Relaxed structures from a DFT study of these cases:
- a 2-atom Ir cluster on bare WC(0001), ending in W
- a single Ir adatom on bare WC(0001), ending in W
- a 3-atom Ir cluster on bare WC(0001), ending in W
- a 4-atom Ir cluster on bare WC(0001), ending in W
- a 5-atom Ir cluster on bare WC(0001), ending in W
- a 6-atom Ir cluster on bare WC(0001), ending in W

They can include metastable forms and reference structures, such as a clean host or a free molecule. Learned potentials proposed many of the starting structures, and made any amorphous part.

A slab (C36Ir6W48), relaxed in RPBE with the first 36 atoms held:
90
Lattice="10.0706 0 0 -5.0353 8.7213 0 0 0 27" pbc="T T F"
W 0 0 2
W 5.035 0 2
W 2.518 1.454 2
W 7.553 1.454 2
W 0 2.907 2
W 5.035 2.907 2
W -2.518 4.361 2
W 2.518 4.361 2
W 0 5.814 2
W 5.035 5.814 2
W -2.518 7.268 2
W 2.518 7.268 2
C 1.678 0 3.416
C 6.714 0 3.416
C -0.839 1.454 3.416
C 4.196 1.454 3.416
C 1.678 2.907 3.416
C 6.714 2.907 3.416
C -0.839 4.361 3.416
C 4.196 4.361 3.416
C -3.357 5.814 3.416
C 1.678 5.814 3.416
C -0.839 7.268 3.416
C 4.196 7.268 3.416
W 0 0 4.833
W 5.035 0 4.833
W 2.518 1.454 4.833
W 7.553 1.454 4.833
W 0 2.907 4.833
W 5.035 2.907 4.833
W -2.518 4.361 4.833
W 2.518 4.361 4.833
W 0 5.814 4.833
W 5.035 5.814 4.833
W -2.518 7.268 4.833
W 2.518 7.268 4.833
C 1.678 0 6.268
C 6.715 0 6.27
C 4.194 1.451 6.27
C 9.231 1.453 6.27
C 1.678 2.906 6.268
C 6.714 2.906 6.267
C -0.836 4.362 6.27
C 4.195 4.362 6.264
C -3.357 5.816 6.264
C 1.678 5.815 6.268
C -0.838 7.267 6.268
C 4.195 7.27 6.268
W 2.52 1.452 7.709
W 7.552 1.454 7.712
W 0.006 2.904 7.708
W 5.03 2.909 7.698
W -2.516 4.366 7.698
W 2.515 4.361 7.7
W 0.001 5.811 7.709
W 5.031 5.822 7.692
W -2.517 7.27 7.7
W 2.518 7.265 7.707
W -5.033 8.72 7.707
W 0 8.715 7.708
C 4.184 1.442 9.149
C 1.693 2.902 9.138
C 6.7 2.931 9.125
C -0.824 4.366 9.149
C 4.181 4.377 9.12
C -3.363 5.835 9.12
C 1.68 5.805 9.145
C -0.842 7.253 9.138
C 4.198 7.265 9.135
C -3.349 8.715 9.145
C -0.828 1.444 9.155
C 1.681 8.707 9.155
W 4.998 2.962 10.54
W -2.547 4.42 10.54
W 2.522 4.369 10.52
W 5.031 5.822 10.498
W -2.527 7.268 10.52
W 2.529 1.438 10.575
W 7.54 1.476 10.551
W 0.05 2.887 10.562
W 0.008 5.796 10.575
W 2.522 7.228 10.574
W -5.003 8.697 10.574
W -0.007 8.668 10.563
Ir 6.782 0.017 12.52
Ir 4.404 1.444 12.507
Ir 9.184 1.403 12.52
Ir 6.623 3.064 12.519
Ir -0.935 4.176 12.507
Ir 7.48 1.581 14.398

A slab (C36Ir6W48), relaxed in PBEsol with the first 36 atoms held:
90
Lattice="10.0706 0 0 -5.0353 8.7213 0 0 0 27" pbc="T T F"
W 0 0 2
W 5.035 0 2
W 2.518 1.454 2
W 7.553 1.454 2
W 0 2.907 2
W 5.035 2.907 2
W -2.518 4.361 2
W 2.518 4.361 2
W 0 5.814 2
W 5.035 5.814 2
W -2.518 7.268 2
W 2.518 7.268 2
C 1.678 0 3.416
C 6.714 0 3.416
C -0.839 1.454 3.416
C 4.196 1.454 3.416
C 1.678 2.907 3.416
C 6.714 2.907 3.416
C -0.839 4.361 3.416
C 4.196 4.361 3.416
C -3.357 5.814 3.416
C 1.678 5.814 3.416
C -0.839 7.268 3.416
C 4.196 7.268 3.416
W 0 0 4.833
W 5.035 0 4.833
W 2.518 1.454 4.833
W 7.553 1.454 4.833
W 0 2.907 4.833
W 5.035 2.907 4.833
W -2.518 4.361 4.833
W 2.518 4.361 4.833
W 0 5.814 4.833
W 5.035 5.814 4.833
W -2.518 7.268 4.833
W 2.518 7.268 4.833
C 1.678 0.001 6.244
C 6.714 -0.001 6.246
C -0.839 1.453 6.246
C 4.194 1.451 6.246
C 1.68 2.905 6.244
C 6.714 2.907 6.241
C -0.836 4.362 6.246
C 4.194 4.362 6.24
C -3.358 5.817 6.24
C 1.678 5.815 6.244
C -0.838 7.266 6.244
C 4.194 7.271 6.244
W 5.029 5.824 7.649
W 2.521 1.451 7.667
W 7.552 1.455 7.663
W 0.008 2.904 7.664
W 5.029 2.91 7.652
W -2.517 4.367 7.652
W 2.515 4.362 7.658
W 0 5.81 7.667
W -2.517 7.27 7.658
W 2.517 7.264 7.664
W -5.031 8.72 7.664
W -0.001 8.713 7.664
C -0.823 1.443 9.083
C 4.185 1.441 9.082
C 1.699 2.902 9.075
C 6.698 2.935 9.052
C -0.823 4.364 9.082
C 4.178 4.383 9.055
C -3.367 5.84 9.055
C 1.678 5.803 9.084
C -0.845 7.247 9.075
C 4.197 7.267 9.074
C -3.347 8.716 9.084
C 1.68 8.702 9.083
W 7.54 1.476 10.447
W 2.522 4.369 10.439
W 5.03 5.824 10.414
W -2.527 7.268 10.439
W 2.541 1.436 10.492
W 0.055 2.88 10.475
W 5.001 2.97 10.45
W 7.516 4.422 10.45
W 0.003 5.785 10.492
W 2.517 7.23 10.49
W -5.002 8.703 10.49
W -0.003 8.66 10.474
Ir 6.785 0.045 12.384
Ir 4.444 1.447 12.374
Ir 9.157 1.414 12.384
Ir 6.643 3.03 12.376
Ir -0.958 4.142 12.374
Ir 7.478 1.583 14.231
